Relaxed structures: P42/nmc ZrO2(100) on Fd-3m ZnAl2S4(110)

4 cells of ZrO2(100) on 1 of ZnAl2S4(110), with [010] along [1-10]; the film is strained by −1.9% and −4.0% in the plane and +2.1% along its normal. The learned potential PET-MAD placed the film on the substrate, for up to three pairs of terminations. DFT then relaxed up to 6 Å on each side of the interface, with the rest of the substrate held and the rest of the film rigid, and the same atoms of each slab alone.

The interface (24 Al, 88 O, 48 S, 12 Zn and 44 Zr atoms), relaxed in r2SCAN+rVV10:
216
Lattice="7.0583 0 0 0 9.9819 0 0 0 56" pbc="T T F"
S 7.057 0.901 6.832
S 7.054 6.536 7.314
Al 7.054 8.889 7.62
Zn 7.057 2.343 8.643
S 1.841 3.848 8.819
S 5.213 3.845 8.819
Al 1.514 6.059 9.119
Al 5.539 6.056 9.117
S 1.697 8.528 9.101
S 5.356 8.527 9.1
Zn 3.528 9.706 9.479
Al 3.527 3.751 10.443
S 3.527 6.124 10.454
S 0 1.146 10.826
S 7.056 6.344 10.828
S 3.529 1.405 10.864
Al 0 8.763 10.864
Zn 3.529 7.4 12.443
Al 1.746 1.295 12.497
Al 5.314 1.297 12.496
S 1.934 3.66 12.456
S 5.12 3.66 12.456
S 1.674 8.834 12.537
S 5.381 8.836 12.536
Zn 7.057 4.832 12.627
S 0 1.156 14.129
S 3.529 1.339 14.129
Al 3.529 3.743 14.258
Al 0 8.734 14.258
S 3.529 6.147 14.388
S 0 6.33 14.388
Zn 3.529 0 16.023
Zn 0 2.495 16.023
S 1.894 3.835 16.023
S 5.164 3.835 16.023
Al 1.765 6.239 16.023
Al 5.294 6.239 16.023
S 1.635 8.642 16.023
S 5.423 8.642 16.023
S 3.529 6.147 17.658
S 0 6.33 17.658
Al 3.529 3.743 17.788
Al 0 8.734 17.788
S 0 1.156 17.917
S 3.529 1.339 17.917
Al 1.765 1.248 19.552
Al 5.294 1.248 19.552
S 1.894 3.651 19.552
S 5.164 3.651 19.552
Zn 0 4.991 19.552
Zn 3.529 7.486 19.552
S 1.635 8.826 19.552
S 5.423 8.826 19.552
S 0 1.156 21.187
S 3.529 1.339 21.187
Al 3.529 3.743 21.317
Al 0 8.734 21.317
S 3.529 6.147 21.447
S 0 6.33 21.447
Zn 3.511 9.822 22.943
Zn 0.021 2.46 23.097
S 5.197 3.844 23.057
S 1.892 3.85 23.066
Al 1.777 6.268 23.084
Al 5.277 6.28 23.076
S 1.583 8.632 23.127
S 5.453 8.649 23.12
S 3.488 1.325 24.741
S 3.529 6.167 24.743
S 7.04 6.381 24.725
Al 3.584 3.774 24.808
S 7.052 1.116 25.046
Al 7.019 8.74 25.102
Zn 6.903 4.591 25.999
Al 1.946 1.074 26.41
Al 5.05 1.173 26.401
S 1.774 3.55 26.385
S 5.143 3.468 26.567
Zn 3.525 7.561 26.728
S 1.595 8.845 26.812
S 5.39 8.951 26.824
S 3.381 1.575 28.255
S 3.992 5.837 28.287
Al 2.693 3.975 28.394
O 1.489 4.4 29.538
O 5.939 1.904 30.621
O 6.019 6.946 30.61
O 2.368 9.41 30.731
O 5.864 4.475 30.77
Zr 0.595 5.652 30.817
Zr 4.335 5.853 30.836
O 5.919 9.472 30.767
Zr 4.126 0.707 30.897
O 2.355 1.987 30.91
O 2.4 6.645 30.938
Zr 0.628 0.73 30.976
Zr 5.886 3.197 32.305
O 3.898 4.46 32.401
Zr 5.957 8.22 32.366
O 0.812 4.435 32.457
Zr 2.384 8.098 32.462
O 4.261 1.928 32.624
O 4.296 6.983 32.605
O 0.679 9.475 32.596
O 4.104 9.466 32.572
O 0.484 1.936 32.672
Zr 2.384 2.969 32.733
O 0.532 6.964 32.653
O 5.894 4.034 34.269
O 2.389 1.6 34.357
Zr 0.619 5.533 34.413
Zr 4.157 5.511 34.419
O 2.402 6.584 34.354
O 2.386 9.049 34.437
O 5.921 9.021 34.373
Zr 0.581 0.496 34.485
Zr 4.184 0.476 34.46
O 2.383 4.085 34.494
O 5.906 1.52 34.614
O 5.911 6.506 34.595
O 0.62 1.943 36.254
O 4.149 1.943 36.254
Zr 2.385 3 36.253
Zr 5.914 3 36.253
O 0.62 4.461 36.253
O 4.149 4.461 36.253
O 0.62 6.934 36.254
O 4.149 6.934 36.254
Zr 2.385 7.991 36.253
Zr 5.914 7.991 36.253
O 0.62 9.452 36.253
O 4.149 9.452 36.253
Zr 0.62 0.483 38.088
Zr 4.149 0.483 38.088
O 2.385 1.54 38.088
O 5.914 1.54 38.088
O 2.384 4.013 38.088
O 5.914 4.013 38.088
Zr 0.62 5.474 38.088
Zr 4.149 5.474 38.088
O 2.385 6.531 38.088
O 5.914 6.531 38.088
O 2.384 9.004 38.088
O 5.914 9.004 38.088
O 0.62 1.943 39.923
O 4.149 1.943 39.923
Zr 2.385 3 39.922
Zr 5.914 3 39.922
O 0.62 4.461 39.923
O 4.149 4.461 39.923
O 0.62 6.934 39.923
O 4.149 6.934 39.923
Zr 2.385 7.991 39.922
Zr 5.914 7.991 39.922
O 0.62 9.452 39.923
O 4.149 9.452 39.923
Zr 0.62 0.483 41.758
Zr 4.149 0.483 41.758
O 2.385 1.54 41.757
O 5.914 1.54 41.757
O 2.384 4.013 41.758
O 5.914 4.013 41.758
Zr 0.62 5.474 41.758
Zr 4.149 5.474 41.758
O 2.385 6.531 41.757
O 5.914 6.531 41.757
O 2.384 9.004 41.758
O 5.914 9.004 41.758
O 0.62 1.943 43.593
O 4.149 1.943 43.593
Zr 2.385 3 43.592
Zr 5.914 3 43.592
O 0.62 4.461 43.592
O 4.149 4.461 43.592
O 0.62 6.934 43.593
O 4.149 6.934 43.593
Zr 2.385 7.991 43.592
Zr 5.914 7.991 43.592
O 0.62 9.452 43.592
O 4.149 9.452 43.592
Zr 0.62 0.528 45.334
Zr 4.149 0.528 45.334
Zr 0.62 5.519 45.334
Zr 4.149 5.519 45.334
O 2.385 1.536 45.358
O 5.914 1.536 45.358
O 2.385 6.527 45.358
O 5.914 6.527 45.358
O 2.385 4.013 45.452
O 5.914 4.013 45.452
O 2.385 9.004 45.452
O 5.914 9.004 45.452
O 0.621 2.083 47.282
O 4.15 2.083 47.282
O 0.622 4.582 47.256
O 4.151 4.582 47.256
O 0.621 7.074 47.282
O 4.15 7.074 47.282
O 0.622 9.573 47.256
O 4.151 9.573 47.256
Zr 2.386 3.264 47.489
Zr 5.915 3.264 47.489
Zr 2.386 8.255 47.489
Zr 5.915 8.255 47.489
Zr 0.621 0.796 48.871
Zr 4.15 0.796 48.871
Zr 0.621 5.787 48.871
Zr 4.15 5.787 48.871
O 2.385 4.499 49.125
O 5.914 4.499 49.125
O 2.385 9.49 49.125
O 5.914 9.49 49.125
O 2.385 1.931 49.189
O 5.914 1.931 49.189
O 2.385 6.922 49.189
O 5.914 6.922 49.189

The strained slab of P42/nmc ZrO2(100) alone (88 O and 44 Zr atoms), relaxed in r2SCAN+rVV10:
132
Lattice="7.0583 0 0 0 9.9819 0 0 0 32" pbc="T T F"
O 2.388 1.93 6.745
O 5.918 1.931 6.745
O 2.388 6.921 6.745
O 5.918 6.921 6.745
O 2.388 4.49 6.801
O 5.917 4.49 6.801
O 2.388 9.481 6.801
O 5.917 9.481 6.801
Zr 0.624 0.784 7.044
Zr 4.153 0.784 7.044
Zr 0.624 5.775 7.044
Zr 4.153 5.775 7.044
Zr 2.388 3.249 8.438
Zr 5.918 3.249 8.438
Zr 2.388 8.24 8.438
Zr 5.918 8.24 8.438
O 0.624 2.064 8.646
O 4.153 2.064 8.646
O 0.624 7.055 8.646
O 4.153 7.055 8.646
O 0.624 4.564 8.658
O 4.153 4.564 8.658
O 0.624 9.555 8.658
O 4.153 9.555 8.658
O 2.388 4.023 10.469
O 5.918 4.023 10.469
O 2.388 9.014 10.469
O 5.918 9.014 10.469
Zr 0.623 0.528 10.575
Zr 4.153 0.528 10.575
O 2.388 1.549 10.555
O 5.917 1.549 10.555
Zr 0.623 5.519 10.575
Zr 4.152 5.519 10.575
O 2.388 6.54 10.555
O 5.917 6.54 10.555
O 0.623 1.943 12.331
O 4.152 1.943 12.331
Zr 2.389 3 12.33
Zr 5.918 3 12.33
O 0.624 4.461 12.33
O 4.153 4.461 12.33
O 0.623 6.934 12.331
O 4.152 6.934 12.331
Zr 2.389 7.991 12.33
Zr 5.918 7.991 12.33
O 0.624 9.452 12.33
O 4.153 9.452 12.33
Zr 0.623 0.482 14.165
Zr 4.152 0.482 14.165
O 2.388 1.54 14.164
O 5.917 1.54 14.164
O 2.388 4.013 14.165
O 5.917 4.013 14.165
Zr 0.623 5.473 14.165
Zr 4.152 5.473 14.165
O 2.388 6.531 14.164
O 5.917 6.531 14.164
O 2.388 9.004 14.165
O 5.917 9.004 14.165
O 0.623 1.943 16
O 4.152 1.943 16
Zr 2.389 3 15.999
Zr 5.918 3 15.999
O 0.624 4.461 16
O 4.153 4.461 16
O 0.623 6.934 16
O 4.152 6.934 16
Zr 2.389 7.991 15.999
Zr 5.918 7.991 15.999
O 0.624 9.452 16
O 4.153 9.452 16
Zr 0.623 0.482 17.835
Zr 4.152 0.482 17.835
O 2.388 1.54 17.834
O 5.917 1.54 17.834
O 2.388 4.013 17.835
O 5.917 4.013 17.835
Zr 0.623 5.473 17.835
Zr 4.152 5.473 17.835
O 2.388 6.531 17.834
O 5.917 6.531 17.834
O 2.388 9.004 17.835
O 5.917 9.004 17.835
O 0.623 1.943 19.67
O 4.152 1.943 19.67
Zr 2.389 3 19.669
Zr 5.918 3 19.669
O 0.624 4.461 19.669
O 4.153 4.461 19.669
O 0.623 6.934 19.67
O 4.152 6.934 19.67
Zr 2.389 7.991 19.669
Zr 5.918 7.991 19.669
O 0.624 9.452 19.669
O 4.153 9.452 19.669
Zr 0.624 0.527 21.411
Zr 4.153 0.527 21.411
O 2.388 1.535 21.434
O 5.917 1.535 21.434
Zr 0.624 5.518 21.411
Zr 4.153 5.518 21.411
O 2.388 6.526 21.434
O 5.917 6.526 21.434
O 2.389 4.013 21.529
O 5.918 4.013 21.529
O 2.389 9.004 21.529
O 5.918 9.004 21.529
O 0.625 4.582 23.332
O 4.154 4.582 23.332
O 0.625 9.573 23.332
O 4.154 9.573 23.332
O 0.624 2.083 23.359
O 4.154 2.083 23.359
O 0.624 7.074 23.359
O 4.154 7.074 23.359
Zr 2.39 3.263 23.566
Zr 5.919 3.263 23.566
Zr 2.39 8.254 23.566
Zr 5.919 8.254 23.566
Zr 0.625 0.795 24.948
Zr 4.154 0.795 24.948
Zr 0.625 5.786 24.948
Zr 4.154 5.786 24.948
O 2.389 4.499 25.202
O 5.918 4.499 25.202
O 2.389 9.49 25.202
O 5.918 9.49 25.202
O 2.389 1.931 25.266
O 5.918 1.931 25.266
O 2.389 6.922 25.266
O 5.918 6.922 25.266
